Relaxed crystal structures

Rb2LuSi4O10F (P21/m), relaxed in r2SCAN:
{"group": "P2_1/m", "cell": {"a": 11.682, "b": 8.538, "c": 11.853, "beta": 111.73}, "sites": [["Rb", "2e", 0.002, 0.25, 0.4697], ["Rb", "2e", 0.0828, 0.25, 0.08], ["Rb", "2e", 0.464, 0.25, 0.0303], ["Rb", "2e", 0.5551, 0.25, 0.4487], ["Lu", "4f", 0.2937, 0.0034, 0.7098], ["Si", "4f", 0.0171, 0.0689, 0.7543], ["Si", "4f", 0.2239, 0.5676, 0.9639], ["Si", "4f", 0.2448, 0.0668, 0.3836], ["Si", "4f", 0.3866, 0.5625, 0.2281], ["O", "2e", 0.2774, 0.25, 0.3668], ["O", "2e", 0.5978, 0.25, 0.7836], ["O", "2e", 0.8182, 0.25, 0.036], ["O", "2e", 0.9703, 0.25, 0.7467], ["O", "4f", 0.094, 0.0292, 0.8987], ["O", "4f", 0.0959, 0.0335, 0.6735], ["O", "4f", 0.1055, 0.0417, 0.2831], ["O", "4f", 0.2561, 0.0236, 0.5166], ["O", "4f", 0.2735, 0.5038, 0.1045], ["O", "4f", 0.3203, 0.5394, 0.9011], ["O", "4f", 0.342, 0.5343, 0.3427], ["O", "4f", 0.4902, 0.5298, 0.7534], ["F", "2e", 0.3212, 0.25, 0.7499], ["F", "2e", 0.732, 0.25, 0.3227]]}

Na3LuSi2O7 (P63/m), relaxed in r2SCAN:
{"group": "P6_3/m", "cell": {"a": 9.351, "c": 13.641}, "sites": [["Na", "12i", 0.3162, 0.3317, 0.0883], ["Na", "2b", 0, 0, 0], ["Na", "2c", "1/3", "2/3", 0.25], ["Na", "2d", "2/3", "1/3", 0.25], ["Lu", "2a", 0, 0, 0.25], ["Lu", "4f", "1/3", "2/3", 0.0187], ["Si", "12i", 0.3465, 0.0184, 0.1403], ["O", "12i", 0.1499, -0.0474, 0.1405], ["O", "12i", 0.4416, 0.1717, 0.0643], ["O", "12i", 0.3883, -0.1268, 0.1198], ["O", "6h", 0.4212, 0.1004, 0.25]]}

NaLuSiO4 (Pnma), relaxed in r2SCAN:
{"group": "Pbnm", "cell": {"a": 5.095, "b": 10.998, "c": 6.308}, "sites": [["Na", "4a", 0, 0, 0], ["Lu", "4c", 1.0022, 0.2795, 0.25], ["Si", "4c", 0.4407, 0.1004, 0.25], ["O", "4c", 0.7551, 0.1138, 0.25], ["O", "4c", 0.1645, 0.4612, 0.25], ["O", "8d", 0.2985, 0.1729, 0.0496]]}

NaLi4LuSi2O8 (Pbcm), relaxed in r2SCAN:
{"group": "Pbcm", "cell": {"a": 4.872, "b": 9.794, "c": 13.926}, "sites": [["Li", "8e", -0.0207, 0.2211, 0.137], ["Li", "8e", 0.5391, -0.0039, 0.1343], ["Na", "4d", 0.4536, 0.2296, 0.25], ["Lu", "4a", 0, 0, 0], ["Si", "4c", 0.4776, 0.25, 0], ["Si", "4d", 0.0288, -0.0283, 0.25], ["O", "8e", 0.6845, 0.1443, 0.055], ["O", "8e", 0.2727, 0.3402, 0.0686], ["O", "8e", 0.1609, 0.0404, 0.1501], ["O", "4d", 0.7044, 0.0027, 0.25], ["O", "4d", 0.1017, 0.8104, 0.25]]}

LiLuMg2Si2 (P-3m1), relaxed in r2SCAN:
{"group": "P-3m1", "cell": {"a": 4.406, "c": 6.693}, "sites": [["Lu", "1a", 0, 0, 0], ["Li", "1b", 0, 0, 0.5], ["Si", "2d", "1/3", "2/3", 0.2362], ["Mg", "2d", "1/3", "2/3", 0.6632]]}

KBa2LuSi2O8 (C2/c), relaxed in r2SCAN:
{"group": "C2/c", "cell": {"a": 9.996, "b": 5.689, "c": 14.916, "beta": 91.62}, "sites": [["Lu", "4a", 0, 0, 0], ["K", "4e", 0, -0.0545, 0.25], ["Ba", "8f", 0.6784, -0.0288, 0.1151], ["Si", "8f", 0.3423, -0.0155, 0.1203], ["O", "8f", 0.1939, -0.0424, 0.0703], ["O", "8f", 0.4244, 0.1879, 0.0655], ["O", "8f", 0.4234, -0.2657, 0.1108], ["O", "8f", 0.3236, 0.0801, 0.2204]]}

RbBa2LuSi2O8 (C2/c), relaxed in r2SCAN:
{"group": "C2/c", "cell": {"a": 10, "b": 5.743, "c": 15.059, "beta": 90.58}, "sites": [["Lu", "4a", 0, 0, 0], ["Rb", "4e", 0, -0.042, 0.25], ["Ba", "8f", 0.6743, -0.0226, 0.1125], ["Si", "8f", 0.3383, -0.0131, 0.1206], ["O", "8f", 0.1893, -0.0353, 0.0735], ["O", "8f", 0.4183, 0.1965, 0.0682], ["O", "8f", 0.4191, -0.258, 0.1032], ["O", "8f", 0.3239, 0.059, 0.2227]]}

Na3LuSi2O6(OH)2 (C2/c), relaxed in r2SCAN:
{"group": "C2/c", "cell": {"a": 9.581, "b": 5.524, "c": 14.043, "beta": 87.98}, "sites": [["Lu", "4a", 0, 0, 0], ["Na", "4e", 0, 0.007, 0.25], ["Na", "8f", 0.6588, -0.0339, 0.0935], ["Si", "8f", 0.3255, -0.0299, 0.1225], ["O", "8f", 0.1717, -0.1106, 0.0909], ["O", "8f", 0.3751, 0.2142, 0.069], ["O", "8f", 0.4381, -0.247, 0.117], ["O", "8f", 0.3077, 0.0293, 0.2412], ["H", "8f", 0.2718, 0.1912, 0.2519]]}

K3LuSi2O6(OH)2 (P-1), relaxed in r2SCAN:
{"group": "P-1", "cell": {"a": 5.735, "b": 5.741, "c": 14.903, "alpha": 86.35, "beta": 86.32, "gamma": 59.62}, "sites": [["K", "2i", 0.0493, 0.4657, 0.7514], ["K", "2i", 0.3203, 0.8595, 0.4097], ["K", "2i", 0.355, 0.8243, 0.9087], ["Lu", "1c", 0, 0.5, 0], ["Lu", "1g", 0, 0.5, 0.5], ["H", "2i", 0.0845, 0.9416, 0.7452], ["H", "2i", 0.3995, 0.6012, 0.2513], ["Si", "2i", 0.3128, 0.8379, 0.1185], ["Si", "2i", 0.3422, 0.8102, 0.6182], ["O", "2i", 0.1529, 0.161, 0.1029], ["O", "2i", 0.2072, 0.1165, 0.578], ["O", "2i", 0.1598, 0.695, 0.0807], ["O", "2i", 0.2769, 0.8269, 0.7316], ["O", "2i", 0.2021, 0.6534, 0.5808], ["O", "2i", 0.3069, 0.791, 0.233], ["O", "2i", 0.3324, 0.357, 0.3927], ["O", "2i", 0.3752, 0.3041, 0.9161]]}

K3LuSi2O6(OH)2 (P-1), relaxed in PBEsol:
{"group": "P-1", "cell": {"a": 5.729, "b": 5.746, "c": 14.75, "alpha": 83.99, "beta": 84.58, "gamma": 59.65}, "sites": [["K", "2i", 0.0537, 0.4943, 0.7583], ["K", "2i", 0.3237, 0.8705, 0.4089], ["K", "2i", 0.3501, 0.8392, 0.9072], ["Lu", "1c", 0, 0.5, 0], ["Lu", "1g", 0, 0.5, 0.5], ["H", "2i", 0.0596, 0.9803, 0.7412], ["H", "2i", 0.3291, 0.6164, 0.2717], ["Si", "2i", 0.3156, 0.8169, 0.1212], ["Si", "2i", 0.3421, 0.8001, 0.619], ["O", "2i", 0.1635, 0.1395, 0.0964], ["O", "2i", 0.2244, 0.1002, 0.5686], ["O", "2i", 0.168, 0.6706, 0.0837], ["O", "2i", 0.2554, 0.8436, 0.7315], ["O", "2i", 0.2027, 0.6424, 0.5824], ["O", "2i", 0.2777, 0.7933, 0.2382], ["O", "2i", 0.3277, 0.3848, 0.3848], ["O", "2i", 0.365, 0.3291, 0.9082]]}
